Relaxed structures: P-3m1 ZrTe2(0001) on P63/mmc BN(0001)

3 cells of ZrTe2(0001) on 7 of BN(0001), with [01-10] along [5-4-10]; the film is strained by −4.2% and −4.2% in the plane and +3.6% along its normal. The learned potential PET-MAD placed the film on the substrate, for up to three pairs of terminations. DFT then relaxed up to 6 Å on each side of the interface, with the rest of the substrate held and the rest of the film rigid, and the same atoms of each slab alone.

The interface (42 B, 42 N, 12 Te and 6 Zr atoms), relaxed in r2SCAN+rVV10:
102
Lattice="-1.2511 6.5011 0 -5.0046 -4.3341 0 0 0 44.8" pbc="T T F"
B -4.988 -2.889 7.027
N -4.988 -1.444 7.027
N -2.486 -1.444 7.027
B -3.737 -0.722 7.027
B -1.234 -0.722 7.027
N -3.737 0.723 7.027
N -1.235 0.723 7.027
B -4.988 1.445 7.027
B -2.486 1.445 7.027
N -4.988 2.89 7.027
N -2.486 2.89 7.027
B -3.737 3.612 7.027
B -1.234 3.612 7.027
N -1.235 5.057 7.027
N -5.014 -2.898 10.35
N -3.763 -0.732 10.35
N -1.261 -0.731 10.35
N -5.014 1.436 10.35
N -2.512 1.436 10.35
N -3.763 3.603 10.35
N -1.261 3.603 10.35
B -5.014 -1.454 10.35
B -2.512 -1.454 10.35
B -3.763 0.713 10.35
B -1.261 0.713 10.35
B -5.014 2.88 10.35
B -2.512 2.88 10.35
B -1.261 5.047 10.35
B -5.005 -2.889 13.719
N -5.005 -1.445 13.719
N -2.502 -1.445 13.719
B -3.753 -0.722 13.719
B -1.251 -0.722 13.719
N -3.753 0.722 13.719
N -1.251 0.722 13.719
B -5.005 1.445 13.719
B -2.502 1.445 13.719
N -5.005 2.889 13.719
N -2.502 2.889 13.719
B -3.753 3.612 13.719
B -1.251 3.612 13.719
N -1.251 5.056 13.719
N -5.005 -2.889 16.954
B -5.005 -1.445 16.954
B -2.502 -1.445 16.954
N -3.753 -0.722 16.954
N -1.251 -0.722 16.954
B -3.753 0.722 16.954
B -1.251 0.722 16.954
N -5.005 1.445 16.954
N -2.502 1.445 16.954
B -5.005 2.889 16.954
B -2.502 2.889 16.954
N -3.753 3.612 16.954
N -1.251 3.612 16.954
B -1.251 5.056 16.954
B -5.01 -2.873 20.28
N -5.01 -1.429 20.281
N -2.507 -1.429 20.28
B -3.759 -0.706 20.28
B -1.256 -0.706 20.28
N -3.759 0.738 20.28
N -1.256 0.738 20.28
B -5.01 1.461 20.28
B -2.508 1.46 20.28
N -5.01 2.905 20.28
N -2.507 2.905 20.281
B -3.759 3.627 20.28
B -1.256 3.628 20.28
N -1.257 5.073 20.281
N -5.03 -2.863 23.572
B -5.03 -1.418 23.591
B -2.528 -1.418 23.586
N -3.779 -0.696 23.593
N -1.276 -0.695 23.593
B -3.78 0.749 23.582
B -1.277 0.75 23.587
N -5.03 1.472 23.563
N -2.529 1.471 23.588
B -5.03 2.916 23.563
B -2.528 2.916 23.586
N -3.779 3.638 23.565
N -1.276 3.639 23.604
B -1.276 5.084 23.588
Te -4.823 0.784 27.147
Te -1.071 1.509 27.148
Te -3.569 4.402 27.151
Zr -4.403 -1.382 29.003
Zr -3.153 2.23 29.001
Zr -1.899 5.844 29.003
Te -2.734 0.063 30.846
Te -5.236 2.953 30.847
Te -1.484 3.675 30.846
Te -4.818 0.79 34.045
Te -1.064 1.512 34.045
Te -3.567 4.402 34.045
Zr -4.401 -1.387 35.895
Zr -3.149 2.225 35.895
Zr -1.898 5.837 35.895
Te -2.728 0.068 37.748
Te -5.231 2.957 37.748
Te -1.477 3.68 37.748

The strained slab of P-3m1 ZrTe2(0001) alone (12 Te and 6 Zr atoms), relaxed in r2SCAN+rVV10:
18
Lattice="-1.2511 6.5011 0 -5.0046 -4.3341 0 0 0 24" pbc="T T F"
Te -4.827 0.789 6.66
Te -1.073 1.512 6.66
Te -3.575 4.401 6.66
Zr -4.408 -1.38 8.515
Zr -3.157 2.232 8.515
Zr -1.906 5.844 8.515
Te -2.738 0.069 10.366
Te -5.24 2.959 10.366
Te -1.487 3.681 10.366
Te -4.815 0.792 13.637
Te -1.062 1.515 13.637
Te -3.564 4.404 13.637
Zr -4.398 -1.384 15.487
Zr -3.147 2.228 15.487
Zr -1.896 5.839 15.487
Te -2.726 0.07 17.34
Te -5.228 2.96 17.34
Te -1.475 3.682 17.34
